Relaxed structures: P42/mnm RuO2(100) on P-6m2 GaSe(0001)

6 cells of RuO2(100) on 7 of GaSe(0001), with [001] along [1-100]; the film is strained by +4.7% and −1.8% in the plane and −1.4% along its normal. The learned potential PET-MAD placed the film on the substrate, for up to three pairs of terminations. DFT then relaxed up to 6 Å on each side of the interface, with the rest of the substrate held and the rest of the film rigid, and the same atoms of each slab alone.

The interface (56 Ga, 72 O, 36 Ru and 56 Se atoms), relaxed in r2SCAN+rVV10:
220
Lattice="0 6.5122 0 -13.1593 -3.2561 0 0 0 57.6" pbc="T T F"
Se -11.281 -2.167 6.762
Se -9.401 1.089 6.762
Se -5.641 1.089 6.762
Se -1.881 1.089 6.762
Se -7.521 4.345 6.762
Se -3.761 4.345 6.762
Se -0.001 4.345 6.762
Ga -11.282 0.003 7.924
Ga -7.522 0.003 7.924
Ga -3.762 0.003 7.924
Ga -0.002 0.003 7.924
Ga -9.402 3.259 7.924
Ga -5.642 3.259 7.924
Ga -1.882 3.259 7.924
Ga -11.278 0 10.365
Ga -7.519 0 10.365
Ga -3.759 0 10.365
Ga 0.001 0 10.365
Ga -9.399 3.256 10.365
Ga -5.639 3.256 10.365
Ga -1.879 3.256 10.365
Se -11.279 -2.171 11.526
Se -9.399 1.085 11.526
Se -5.64 1.085 11.526
Se -1.88 1.085 11.526
Se -7.52 4.341 11.526
Se -3.76 4.341 11.526
Se 0 4.341 11.526
Se -11.279 0 14.793
Se -7.52 0 14.793
Se -3.76 0 14.793
Se 0 0 14.793
Se -9.399 3.256 14.793
Se -5.64 3.256 14.793
Se -1.88 3.256 14.793
Ga -9.399 -1.085 15.95
Ga -5.64 -1.085 15.95
Ga -11.279 2.171 15.95
Ga -7.52 2.171 15.95
Ga -3.76 2.171 15.95
Ga 0 2.171 15.95
Ga -1.88 5.427 15.95
Ga -9.399 -1.085 18.381
Ga -5.64 -1.085 18.381
Ga -11.279 2.171 18.381
Ga -7.52 2.171 18.381
Ga -3.76 2.171 18.381
Ga 0 2.171 18.381
Ga -1.88 5.427 18.381
Se -11.279 0 19.539
Se -7.52 0 19.539
Se -3.76 0 19.539
Se 0 0 19.539
Se -9.399 3.256 19.539
Se -5.64 3.256 19.539
Se -1.88 3.256 19.539
Se -11.279 -2.171 22.805
Se -9.399 1.085 22.805
Se -5.64 1.085 22.805
Se -1.88 1.085 22.805
Se -7.52 4.341 22.805
Se -3.76 4.341 22.805
Se 0 4.341 22.805
Ga -11.279 0 23.964
Ga -7.52 0 23.964
Ga -3.76 0 23.964
Ga 0 0 23.964
Ga -9.399 3.256 23.964
Ga -5.64 3.256 23.964
Ga -1.88 3.256 23.964
Ga -11.279 0 26.396
Ga -7.52 0 26.396
Ga -3.76 0 26.396
Ga 0 0 26.396
Ga -9.399 3.256 26.396
Ga -5.64 3.256 26.396
Ga -1.88 3.256 26.396
Se -11.279 -2.171 27.554
Se -9.399 1.085 27.554
Se -5.64 1.085 27.554
Se -1.88 1.085 27.554
Se -7.52 4.341 27.554
Se -3.76 4.341 27.554
Se 0 4.341 27.554
Se -11.279 0 30.821
Se -7.52 0 30.821
Se -3.76 0 30.821
Se 0 0 30.821
Se -9.399 3.256 30.821
Se -5.64 3.256 30.821
Se -1.88 3.256 30.821
Ga -9.4 -1.071 31.995
Ga -5.638 -1.079 31.99
Ga -11.279 2.158 31.959
Ga -7.52 2.161 31.969
Ga -3.761 2.172 31.984
Ga -0.001 2.183 31.991
Ga -1.879 5.421 31.972
Ga -9.401 -1.073 34.447
Ga -5.631 -1.093 34.44
Ga -11.276 2.133 34.376
Ga -7.525 2.154 34.396
Ga -3.764 2.179 34.424
Ga -0.005 2.19 34.437
Ga -1.868 5.395 34.403
Se -13.133 3.248 35.495
Se -9.419 3.244 35.498
Se -11.288 0.005 35.631
Se -7.498 0.005 35.615
Se -3.713 0 35.559
Se -5.676 3.248 35.557
Se -1.906 3.256 35.612
O -9.044 -1.632 38.021
O -9.043 1.624 38.02
O -4.666 1.647 38.019
O -0.276 1.648 38.021
O -4.665 4.857 38.019
O -0.276 4.856 38.019
Ru -8.434 -0.004 38.839
Ru -4.057 -0.004 38.842
Ru -12.821 -0.003 38.865
Ru -12.829 3.252 38.876
Ru -8.435 3.252 38.9
Ru -4.05 3.252 38.892
O -11.858 -1.637 39.688
O -7.468 -1.628 39.69
O -11.858 1.631 39.689
O -7.468 1.622 39.689
O -3.085 1.616 39.685
O -3.084 4.889 39.685
O -9.701 -0.003 40.25
O -5.314 -0.003 40.257
O -0.934 -0.003 40.265
O -9.707 3.253 40.271
O -5.318 3.253 40.27
O -0.931 3.253 40.259
Ru -10.542 -1.629 41.079
Ru -10.541 1.623 41.079
Ru -6.154 1.621 41.081
Ru -1.771 1.623 41.079
Ru -6.155 4.885 41.081
Ru -1.771 4.883 41.079
O -11.394 -0.003 41.921
O -7.005 -0.003 41.925
O -2.62 -0.003 41.926
O -11.392 3.253 41.926
O -7.008 3.253 41.924
O -2.624 3.253 41.919
O -9.197 -1.629 42.451
O -9.196 1.623 42.451
O -4.81 1.624 42.452
O -0.425 1.626 42.451
O -4.81 4.882 42.453
O -0.425 4.88 42.451
Ru -12.755 -0.002 43.298
Ru -8.369 -0.002 43.299
Ru -3.982 -0.002 43.3
Ru -12.756 3.254 43.299
Ru -8.368 3.254 43.299
Ru -3.982 3.254 43.3
O -11.928 -1.632 44.156
O -7.541 -1.632 44.156
O -11.928 1.624 44.156
O -7.541 1.624 44.156
O -3.155 1.624 44.156
O -3.155 4.88 44.156
O -9.737 0 44.629
O -5.351 0 44.629
O -0.964 0 44.629
O -9.737 3.256 44.629
O -5.351 3.256 44.629
O -0.964 3.256 44.629
Ru -10.551 -1.641 45.496
Ru -10.551 1.616 45.496
Ru -6.165 1.615 45.496
Ru -1.778 1.616 45.496
Ru -6.165 4.872 45.496
Ru -1.778 4.872 45.496
O -11.377 -0.011 46.343
O -6.991 -0.01 46.343
O -2.604 -0.011 46.343
O -11.377 3.246 46.343
O -6.991 3.246 46.343
O -2.604 3.246 46.343
O -9.183 -1.637 46.858
O -9.183 1.619 46.858
O -4.797 1.619 46.858
O -0.41 1.62 46.858
O -4.797 4.876 46.858
O -0.41 4.876 46.858
Ru -12.738 -0.008 47.707
Ru -8.352 -0.009 47.707
Ru -3.965 -0.009 47.707
Ru -12.738 3.248 47.707
Ru -8.352 3.248 47.707
Ru -3.965 3.248 47.707
O -11.91 -1.638 48.554
O -7.524 -1.638 48.554
O -11.91 1.618 48.554
O -7.524 1.618 48.554
O -3.137 1.618 48.554
O -3.137 4.874 48.554
O -9.684 -0.011 49.083
O -5.298 -0.011 49.083
O -0.911 -0.011 49.083
O -9.684 3.245 49.083
O -5.298 3.245 49.083
O -0.911 3.245 49.083
Ru -10.631 -1.644 49.927
Ru -10.631 1.612 49.927
Ru -6.245 1.612 49.927
Ru -1.859 1.612 49.927
Ru -6.245 4.868 49.927
Ru -1.859 4.868 49.927
O -11.196 -0.015 50.803
O -6.809 -0.015 50.803
O -2.423 -0.014 50.803
O -11.196 3.242 50.803
O -6.809 3.242 50.803
O -2.423 3.242 50.803

The strained slab of P42/mnm RuO2(100) alone (72 O and 36 Ru atoms), relaxed in r2SCAN+rVV10:
108
Lattice="0 6.5122 0 -13.1593 -3.2561 0 0 0 25.92" pbc="T T F"
O -8.992 -1.63 6.548
O -8.991 1.626 6.548
O -4.605 1.626 6.548
O -0.219 1.626 6.548
O -4.605 4.882 6.548
O -0.219 4.882 6.548
Ru -12.823 -0.002 7.429
Ru -8.437 -0.002 7.429
Ru -4.05 -0.002 7.429
Ru -12.823 3.254 7.429
Ru -8.437 3.254 7.429
Ru -4.05 3.254 7.429
O -11.873 -1.63 8.274
O -7.487 -1.63 8.274
O -11.873 1.626 8.274
O -7.487 1.626 8.274
O -3.1 1.626 8.274
O -3.1 4.883 8.274
O -9.721 -0.001 8.809
O -5.334 -0.001 8.809
O -0.948 -0.001 8.809
O -9.721 3.255 8.809
O -5.334 3.255 8.809
O -0.948 3.255 8.809
Ru -10.545 -1.629 9.646
Ru -10.545 1.627 9.646
Ru -6.158 1.627 9.646
Ru -1.772 1.627 9.646
Ru -6.158 4.883 9.646
Ru -1.772 4.883 9.646
O -11.389 -0.002 10.496
O -7.002 -0.002 10.496
O -2.616 -0.002 10.496
O -11.389 3.254 10.496
O -7.002 3.255 10.496
O -2.616 3.255 10.496
O -9.193 -1.628 11.01
O -9.193 1.628 11.01
O -4.807 1.628 11.01
O -0.42 1.628 11.01
O -4.807 4.884 11.01
O -0.42 4.884 11.01
Ru -12.755 0.001 11.864
Ru -8.368 0.001 11.864
Ru -3.982 0.001 11.864
Ru -12.755 3.257 11.864
Ru -8.368 3.257 11.864
Ru -3.982 3.257 11.864
O -11.927 -1.629 12.721
O -7.541 -1.629 12.721
O -11.927 1.627 12.721
O -7.541 1.627 12.721
O -3.155 1.627 12.721
O -3.155 4.883 12.721
O -9.737 0.003 13.193
O -5.35 0.003 13.193
O -0.964 0.003 13.193
O -9.737 3.259 13.193
O -5.35 3.259 13.193
O -0.964 3.259 13.193
Ru -10.551 -1.637 14.061
Ru -10.551 1.619 14.061
Ru -6.165 1.619 14.061
Ru -1.778 1.619 14.061
Ru -6.165 4.875 14.061
Ru -1.778 4.875 14.061
O -11.377 -0.007 14.908
O -6.991 -0.007 14.908
O -2.604 -0.007 14.908
O -11.377 3.249 14.908
O -6.991 3.249 14.908
O -2.604 3.249 14.908
O -9.183 -1.633 15.423
O -9.183 1.623 15.423
O -4.796 1.623 15.423
O -0.41 1.623 15.423
O -4.796 4.879 15.423
O -0.41 4.879 15.423
Ru -12.738 -0.005 16.272
Ru -8.351 -0.005 16.272
Ru -3.965 -0.005 16.272
Ru -12.738 3.251 16.272
Ru -8.351 3.251 16.272
Ru -3.965 3.251 16.272
O -11.91 -1.635 17.119
O -7.523 -1.635 17.119
O -11.91 1.621 17.119
O -7.523 1.621 17.119
O -3.137 1.621 17.119
O -3.137 4.877 17.119
O -9.684 -0.008 17.648
O -5.297 -0.008 17.648
O -0.911 -0.008 17.648
O -9.684 3.248 17.648
O -5.297 3.248 17.648
O -0.911 3.248 17.648
Ru -10.631 -1.641 18.492
Ru -10.631 1.615 18.492
Ru -6.245 1.615 18.492
Ru -1.858 1.615 18.492
Ru -6.245 4.871 18.492
Ru -1.858 4.871 18.492
O -11.196 -0.011 19.368
O -6.809 -0.011 19.368
O -2.423 -0.011 19.368
O -11.196 3.245 19.368
O -6.809 3.245 19.368
O -2.423 3.245 19.368

The interface (56 Ga, 72 O, 36 Ru and 56 Se atoms), relaxed in r2SCAN+rVV10:
220
Lattice="0 6.5122 0 -13.1593 -3.2561 0 0 0 57.6" pbc="T T F"
Se -11.28 0.003 6.765
Se -7.521 0.003 6.765
Se -3.761 0.003 6.765
Se -0.001 0.003 6.765
Se -9.4 3.259 6.765
Se -5.641 3.259 6.765
Se -1.881 3.259 6.765
Ga -9.402 -1.083 7.927
Ga -5.642 -1.083 7.927
Ga -11.281 2.173 7.927
Ga -7.522 2.173 7.927
Ga -3.762 2.173 7.927
Ga -0.002 2.173 7.927
Ga -1.882 5.429 7.927
Ga -9.398 -1.086 10.367
Ga -5.639 -1.085 10.367
Ga -11.278 2.171 10.367
Ga -7.519 2.171 10.367
Ga -3.759 2.171 10.367
Ga 0.001 2.171 10.367
Ga -1.879 5.427 10.367
Se -11.279 0 11.528
Se -7.52 0 11.528
Se -3.76 0 11.528
Se 0 0 11.528
Se -9.399 3.256 11.528
Se -5.64 3.256 11.528
Se -1.88 3.256 11.528
Se -11.279 -2.171 14.795
Se -9.399 1.085 14.795
Se -5.64 1.085 14.795
Se -1.88 1.085 14.795
Se -7.52 4.341 14.795
Se -3.76 4.341 14.795
Se 0 4.341 14.795
Ga -11.279 0 15.953
Ga -7.52 0 15.953
Ga -3.76 0 15.953
Ga 0 0 15.953
Ga -9.399 3.256 15.953
Ga -5.64 3.256 15.953
Ga -1.88 3.256 15.953
Ga -11.279 0 18.385
Ga -7.52 0 18.385
Ga -3.76 0 18.385
Ga 0 0 18.385
Ga -9.399 3.256 18.385
Ga -5.64 3.256 18.385
Ga -1.88 3.256 18.385
Se -11.279 -2.171 19.543
Se -9.399 1.085 19.543
Se -5.64 1.085 19.543
Se -1.88 1.085 19.543
Se -7.52 4.341 19.543
Se -3.76 4.341 19.543
Se 0 4.341 19.543
Se -11.279 0 22.81
Se -7.52 0 22.81
Se -3.76 0 22.81
Se 0 0 22.81
Se -9.399 3.256 22.81
Se -5.64 3.256 22.81
Se -1.88 3.256 22.81
Ga -9.399 -1.085 23.968
Ga -5.64 -1.085 23.968
Ga -11.279 2.171 23.968
Ga -7.52 2.171 23.968
Ga -3.76 2.171 23.968
Ga 0 2.171 23.968
Ga -1.88 5.427 23.968
Ga -9.399 -1.085 26.399
Ga -5.64 -1.085 26.399
Ga -11.279 2.171 26.399
Ga -7.52 2.171 26.399
Ga -3.76 2.171 26.399
Ga 0 2.171 26.399
Ga -1.88 5.427 26.399
Se -11.279 0 27.556
Se -7.52 0 27.556
Se -3.76 0 27.556
Se 0 0 27.556
Se -9.399 3.256 27.556
Se -5.64 3.256 27.556
Se -1.88 3.256 27.556
Se -11.279 -2.171 30.823
Se -9.399 1.085 30.823
Se -5.64 1.085 30.823
Se -1.88 1.085 30.823
Se -7.52 4.341 30.823
Se -3.76 4.341 30.823
Se 0 4.341 30.823
Ga -11.278 -0.006 31.976
Ga -7.519 -0.013 31.962
Ga -3.76 -0.01 31.971
Ga -0.001 0.001 31.986
Ga -9.401 3.268 31.994
Ga -5.64 3.271 31.998
Ga -1.879 3.263 31.994
Ga -11.268 -0.032 34.407
Ga -7.516 -0.039 34.379
Ga -3.765 -0.019 34.397
Ga -0.005 0.007 34.426
Ga -1.872 3.249 34.444
Ga -9.405 3.275 34.44
Ga -5.642 3.268 34.45
Se -9.371 1.077 35.499
Se -5.658 1.072 35.498
Se -11.307 -2.171 35.613
Se -13.112 1.085 35.565
Se -1.917 1.076 35.556
Se -7.53 4.346 35.634
Se -3.74 4.345 35.62
O -9.706 -0.573 38.018
O -5.314 -0.55 38.019
O -9.707 2.732 38.02
O -5.314 2.708 38.02
O -0.935 2.684 38.019
O -0.936 5.986 38.018
Ru -4.704 4.335 38.838
Ru -0.327 4.335 38.839
Ru -9.091 -2.177 38.865
Ru -9.099 1.079 38.873
Ru -4.705 1.079 38.899
Ru -0.32 1.079 38.892
O -3.738 -0.55 39.688
O -12.514 -0.54 39.683
O -8.128 -0.542 39.687
O -12.513 2.7 39.684
O -8.128 2.702 39.687
O -3.738 2.711 39.688
O -5.971 4.336 40.249
O -10.36 -2.176 40.258
O -10.363 1.08 40.264
O -5.977 1.08 40.269
O -1.588 1.08 40.27
O -1.584 4.336 40.255
Ru -6.812 -0.55 41.078
Ru -2.424 -0.552 41.08
Ru -11.2 -0.546 41.078
Ru -11.2 2.706 41.078
Ru -6.812 2.71 41.078
Ru -2.424 2.712 41.08
O -12.054 -2.176 41.918
O -12.05 1.08 41.924
O -7.662 1.079 41.925
O -3.277 1.079 41.923
O -7.664 4.336 41.919
O -3.275 4.336 41.923
O -5.467 -0.55 42.45
O -9.854 -0.549 42.45
O -9.854 2.708 42.45
O -5.467 2.71 42.45
O -1.08 2.709 42.451
O -1.08 5.963 42.451
Ru -9.025 -2.175 43.297
Ru -9.026 1.081 43.297
Ru -4.638 1.081 43.298
Ru -0.252 1.081 43.298
Ru -4.639 4.337 43.298
Ru -0.252 4.337 43.299
O -12.584 -0.549 44.155
O -8.198 -0.549 44.155
O -3.811 -0.549 44.155
O -12.584 2.707 44.155
O -8.198 2.707 44.155
O -3.811 2.707 44.155
O -10.393 -2.173 44.627
O -10.393 1.083 44.627
O -6.007 1.083 44.627
O -1.621 1.083 44.627
O -6.007 4.339 44.627
O -1.621 4.339 44.627
Ru -11.208 -0.558 45.495
Ru -6.821 -0.558 45.495
Ru -2.435 -0.558 45.495
Ru -11.208 2.698 45.495
Ru -6.821 2.698 45.495
Ru -2.435 2.698 45.495
O -12.034 -2.184 46.342
O -12.034 1.072 46.342
O -7.647 1.073 46.342
O -3.261 1.073 46.342
O -7.647 4.329 46.342
O -3.261 4.329 46.342
O -9.839 -0.554 46.857
O -5.453 -0.554 46.857
O -9.839 2.703 46.857
O -5.453 2.703 46.857
O -1.067 2.703 46.857
O -1.067 5.959 46.857
Ru -9.008 -2.182 47.706
Ru -9.008 1.074 47.706
Ru -4.622 1.075 47.706
Ru -0.235 1.075 47.706
Ru -4.622 4.331 47.706
Ru -0.235 4.331 47.706
O -12.567 -0.555 48.553
O -8.18 -0.555 48.553
O -3.794 -0.555 48.553
O -12.567 2.701 48.553
O -8.18 2.701 48.553
O -3.794 2.701 48.553
O -10.34 -2.184 49.082
O -10.34 1.072 49.082
O -5.954 1.072 49.082
O -1.567 1.072 49.082
O -5.954 4.328 49.082
O -1.567 4.328 49.082
Ru -11.288 -0.561 49.925
Ru -6.901 -0.561 49.925
Ru -2.515 -0.561 49.925
Ru -11.288 2.695 49.925
Ru -6.901 2.695 49.925
Ru -2.515 2.695 49.925
O -11.852 -2.188 50.801
O -11.852 1.068 50.801
O -7.466 1.068 50.801
O -3.079 1.069 50.801
O -7.466 4.325 50.801
O -3.079 4.325 50.801
